Relaxed structures: amorphous Hf oxynitride with 46% N

A learned potential made each cell by melting and quenching, and DFT then relaxed it at 0 K.

A cell of the glass, with its volume free (Hf37N28O32), relaxed in r2SCAN+rVV10:
97
Lattice="10.8213 0 0 0 10.8213 0 0 0 10.8213" pbc="T T T"
N 3.895 7.722 0.132
Hf 8.09 1.127 0.207
O 0.918 6.502 0.306
Hf 4.555 1.802 0.38
N 9.553 8.469 0.608
N 10.097 0.435 0.654
O 6.764 8.782 0.832
Hf 7.295 4.644 0.937
O 0.429 3.477 0.981
N 4.336 10.602 1.075
N 2.512 1.668 1.171
N 2.77 4.837 1.33
N 1.762 9.292 1.296
N 5.658 3.165 1.459
N 9.062 5.818 1.452
Hf 2.442 7.103 1.555
N 6.338 6.281 1.751
O 7.277 0.809 1.966
Hf 10.61 9.593 1.977
Hf 8.059 7.705 2.089
Hf 4.664 4.94 2.193
Hf 5.963 10.124 2.257
Hf 9.859 4.248 2.427
Hf 2.003 3.219 2.513
Hf 2.786 10.714 2.527
N 8.021 3.732 2.953
O 3.938 6.653 3.043
O 0.164 2.641 3.255
O 1.388 7.293 3.342
Hf 6.36 2.524 3.402
O 9.471 8.547 3.406
N 6.794 8.718 3.473
O 2.556 1.588 3.815
N 3.937 9.463 3.821
N 0.967 10.246 3.829
O 5.594 0.702 3.905
N 4.872 3.842 3.983
Hf 5.224 7.794 4.14
O 10.069 5.21 4.183
N 2.285 4.338 4.392
Hf 0.301 1.265 4.672
Hf 1.069 5.881 4.834
Hf 1.973 8.721 4.8
N 9.373 0.317 4.937
O 6.143 6.14 5.064
Hf 8.462 4.204 5.157
O 7.293 2.584 5.348
Hf 2.99 2.589 5.522
Hf 4.237 5.254 5.483
Hf 9.615 9.122 5.476
Hf 5.003 10.57 5.557
N 3.012 6.95 5.713
O 9.87 2.922 5.772
N 0.415 7.863 6.009
O 5.415 8.604 6.161
O 8.054 8.249 6.388
O 2.941 9.661 6.384
Hf 8.544 1.261 6.493
N 1.342 1.808 6.513
N 4.108 1.234 6.57
O 0.775 5.117 6.689
O 3.757 3.892 6.846
N 8.185 5.154 6.938
Hf 6.87 6.693 6.905
N 6.669 0.297 6.985
Hf 3.867 7.853 7.347
N 4.967 6.11 7.468
N 9.437 10.229 7.494
Hf 0.197 3.391 7.583
Hf 2.448 0.273 7.709
Hf 0.831 6.816 7.884
Hf 7.538 9.574 7.978
O 9.243 2.474 8.148
Hf 5.375 1.418 8.251
O 6.303 3.365 8.327
O 2.278 8.084 8.561
Hf 8.143 4.116 8.732
Hf 4.443 4.558 8.738
O 6.545 7.909 8.728
O 2.583 5.365 8.915
O 10.25 7.876 8.865
N 4.085 10.608 8.887
N 10.519 5.073 9.096
O 1.178 2.819 9.277
O 3.994 2.633 9.443
N 1.268 10.702 9.435
Hf 10.156 9.791 9.564
O 8.179 10.379 9.744
O 7.852 5.759 9.951
O 6.22 1.202 10.13
Hf 1.426 4.66 10.373
O 5.38 5.203 10.405
Hf 3.096 9.539 10.406
Hf 9.757 6.583 10.467
Hf 5.814 7.236 10.641
O 8.307 3.113 10.677
Hf 0.906 1.475 10.767

A cell of the glass, with its volume free (Hf37N28O32), relaxed in r2SCAN+rVV10:
97
Lattice="10.764 0 0 0 10.764 0 0 0 10.764" pbc="T T T"
O 1.694 8.972 0.288
Hf 7.753 6.647 0.445
N 5.96 7.732 0.436
N 0.634 1.081 0.468
O 3.219 1.537 0.634
O 9.998 4.07 0.733
Hf 1.011 5.02 0.65
N 8.609 1.823 0.792
Hf 4.626 6.034 0.899
O 9.932 9.581 1.125
O 6.587 5.37 1.546
O 6.97 10.155 1.507
Hf 0.308 7.847 1.577
Hf 2.135 10.433 1.625
N 5.532 2.429 1.812
Hf 10.377 2.235 2.009
N 9.039 7.301 2.036
N 1.399 3.628 2.195
O 4.009 10.261 2.186
Hf 7.25 1.278 2.272
Hf 3.217 2.726 2.308
O 1.212 6.173 2.328
O 4.102 4.641 2.356
O 4.188 7.409 2.411
Hf 5.511 8.999 2.455
Hf 8.56 9.37 2.597
O 1.699 1.156 2.999
Hf 5.978 4.136 3.015
N 1.552 8.936 3.04
N 9.128 0.756 3.159
O 9.701 3.633 3.524
O 7.011 8.07 3.53
Hf 0.646 4.747 3.906
O 6.972 2.559 4.101
Hf 3.058 7.267 4.097
N 6.283 10.476 4.115
O 7.41 5.301 4.207
O 3.699 2.403 4.279
Hf 8.749 6.965 4.322
N 0.042 6.805 4.521
N 9.243 9.057 4.505
N 2.427 5.476 4.84
Hf 0.562 8.794 4.777
O 5.069 4.417 4.88
Hf 1.969 1.138 4.977
Hf 5.382 1.291 4.969
Hf 9.2 0.319 5.169
Hf 8.469 3.778 5.24
N 1.347 2.991 5.324
N 4.821 7.593 5.267
O 0.396 0.007 5.498
Hf 6.615 9.001 5.71
O 3.607 0.342 5.835
Hf 3.227 3.996 5.783
Hf 6.058 5.883 5.889
N 2.142 8.044 5.859
N 10.046 4.9 6.02
O 9.266 2.15 6.163
N 7.762 7.284 6.264
Hf 0.965 6.297 6.538
N 8.11 10.252 6.725
N 5.88 1.294 6.855
N 7.367 4.547 6.918
Hf 0.128 3.094 7.121
Hf 3.813 7.843 7.151
O 1.869 4.454 7.358
N 4.629 5.536 7.458
N 5.501 9.013 7.631
Hf 8.839 5.823 7.841
N 10.463 7.334 7.758
Hf 4.288 0.302 7.864
O 1.081 1.574 7.928
Hf 9.009 8.876 8.002
Hf 7.411 0.892 8.22
O 2.35 6.785 8.246
O 2.856 9.397 8.364
O 10.029 4.253 8.612
Hf 6.179 4.428 8.67
N 3.712 2.121 8.758
O 9.252 1.696 8.884
Hf 3.149 4.959 8.99
O 10.632 9.753 8.963
O 7.983 7.543 9.169
Hf 1.246 8.292 9.191
O 6.828 2.632 9.341
N 8.029 10.085 9.441
N 5.546 0.269 9.587
Hf 6.253 9.112 9.595
Hf 1.876 1.856 9.706
N 7.771 5.144 9.692
O 1.698 3.795 9.944
Hf 8.798 3.342 10.049
N 4.776 4.383 10.191
Hf 9.666 0.217 10.409
Hf 5.021 2.102 10.423
O 0.257 6.833 10.577
O 2.829 6.063 10.719

A cell of the glass, with its volume free (Hf37N28O32), relaxed in r2SCAN+rVV10:
97
Lattice="10.8452 0 0 0 10.8452 0 0 0 10.8452" pbc="T T T"
O 3.412 4.238 0.073
N 6.006 2.272 0.301
O 8.469 6.24 0.559
N 7.764 8.762 0.678
Hf 1.394 10.489 0.697
Hf 2.076 5.697 0.796
O 0.16 6.446 0.887
Hf 9.733 7.983 0.972
N 2.915 1.271 1.111
Hf 9.811 4.734 1.111
N 0.924 3.937 1.159
O 5.143 6.5 1.151
N 8.5 3.151 1.531
O 5.185 10.477 1.673
O 0.138 0.549 2.088
Hf 6.626 2.181 2.236
N 7.975 0.639 2.304
Hf 6.99 9.806 2.264
N 2.155 9.586 2.422
N 2.697 6.111 2.648
Hf 9.606 1.861 2.852
N 10.126 8.497 2.873
Hf 3.364 0.478 3.014
Hf 4.897 5.758 2.992
O 6.069 3.955 3.177
O 9.622 5.313 3.185
N 6.842 6.414 3.376
N 5.208 1.443 3.693
Hf 0.417 10.042 3.699
Hf 2.711 7.999 3.752
O 0.291 3.072 3.863
Hf 1.715 4.691 4.039
Hf 7.831 4.779 4.12
O 8.367 2.689 4.347
Hf 10.051 7.031 4.279
N 6.965 9.46 4.268
O 3.966 9.917 4.393
O 1.972 0.905 4.467
N 4.481 7.224 4.525
O 9.986 0.531 4.596
N 3.751 4.554 4.607
N 1.164 6.512 4.861
Hf 5.067 3.079 4.984
Hf 6.531 7.563 4.987
N 1.689 9.182 5.142
Hf 5.665 10.77 5.102
O 8.412 6.372 5.478
Hf 0.326 2.194 5.697
N 9.959 8.482 5.778
N 6.727 4.025 5.871
O 1.746 3.688 5.989
Hf 8.797 10.229 6.138
Hf 3.972 6.036 6.235
Hf 2.763 10.622 6.233
N 4.202 1.734 6.345
N 7.108 0.736 6.404
Hf 8.091 2.562 6.526
Hf 1.004 7.982 6.639
O 7.399 8.717 6.634
N 9.922 3.528 6.714
N 5.765 6.735 6.912
O 9.83 0.992 6.992
N 4.656 9.994 6.999
O 1.535 1.264 7.179
O 2.801 7.144 7.365
Hf 2.88 2.895 7.536
Hf 8.873 7.463 7.453
O 4.33 4.426 7.701
Hf 6.583 5.013 7.723
O 10.751 6.611 7.815
Hf 5.595 1.079 7.899
N 1.615 9.563 7.885
Hf 5.854 8.67 8.005
O 8.461 5.532 8.072
N 9.369 9.539 8.154
Hf 10.438 4.628 8.256
N 6.892 2.832 8.426
Hf 0.098 0.066 8.483
O 1.406 3.69 8.868
O 7.535 7.895 9.077
Hf 2.954 8.338 9.129
N 3.949 1.93 9.197
N 6.174 10.512 9.353
O 4.879 7.826 9.519
O 6.252 5.2 9.774
Hf 8.116 9.918 9.797
O 8.993 0.904 9.856
Hf 5.013 3.589 9.943
O 9.54 3.936 9.971
O 0.888 1.077 10.068
O 2.119 7.055 10.199
Hf 8.064 2.562 10.253
O 3.075 9.931 10.381
Hf 1.933 2.713 10.746
O 10.656 9.406 10.715
Hf 4.534 0.469 10.788
Hf 6.651 6.955 10.822
